Relaxed crystal structures

K3VO4 (I-42m), relaxed in r2SCAN:
{"group": "I-42m", "cell": {"a": 5.596, "c": 10.262}, "sites": [["K", "2a", 0, 0, 0], ["K", "4d", 0, 0.5, 0.25], ["V", "2b", 0, 0, 0.5], ["O", "8i", 0.1787, 0.1787, 0.4045]]}

TmVO4 (I41/amd), relaxed in r2SCAN:
{"group": "I4_1/amd", "origin": 2, "cell": {"a": 7.026, "c": 6.214}, "sites": [["Tm", "4a", 0, 0.75, 0.125], ["V", "4b", 0, 0.25, 0.375], ["O", "16h", 0, 0.0639, 0.199]]}

TmTaO4 (P2/c), relaxed in r2SCAN:
{"group": "P2/c", "cell": {"a": 5.058, "b": 5.388, "c": 5.244, "beta": 96.21}, "sites": [["Tm", "2e", 0, 0.2339, 0.25], ["Ta", "2f", 0.5, 0.6988, 0.25], ["O", "4g", 0.2485, 0.0793, 0.5942], ["O", "4g", 0.2647, 0.437, 0.9923]]}
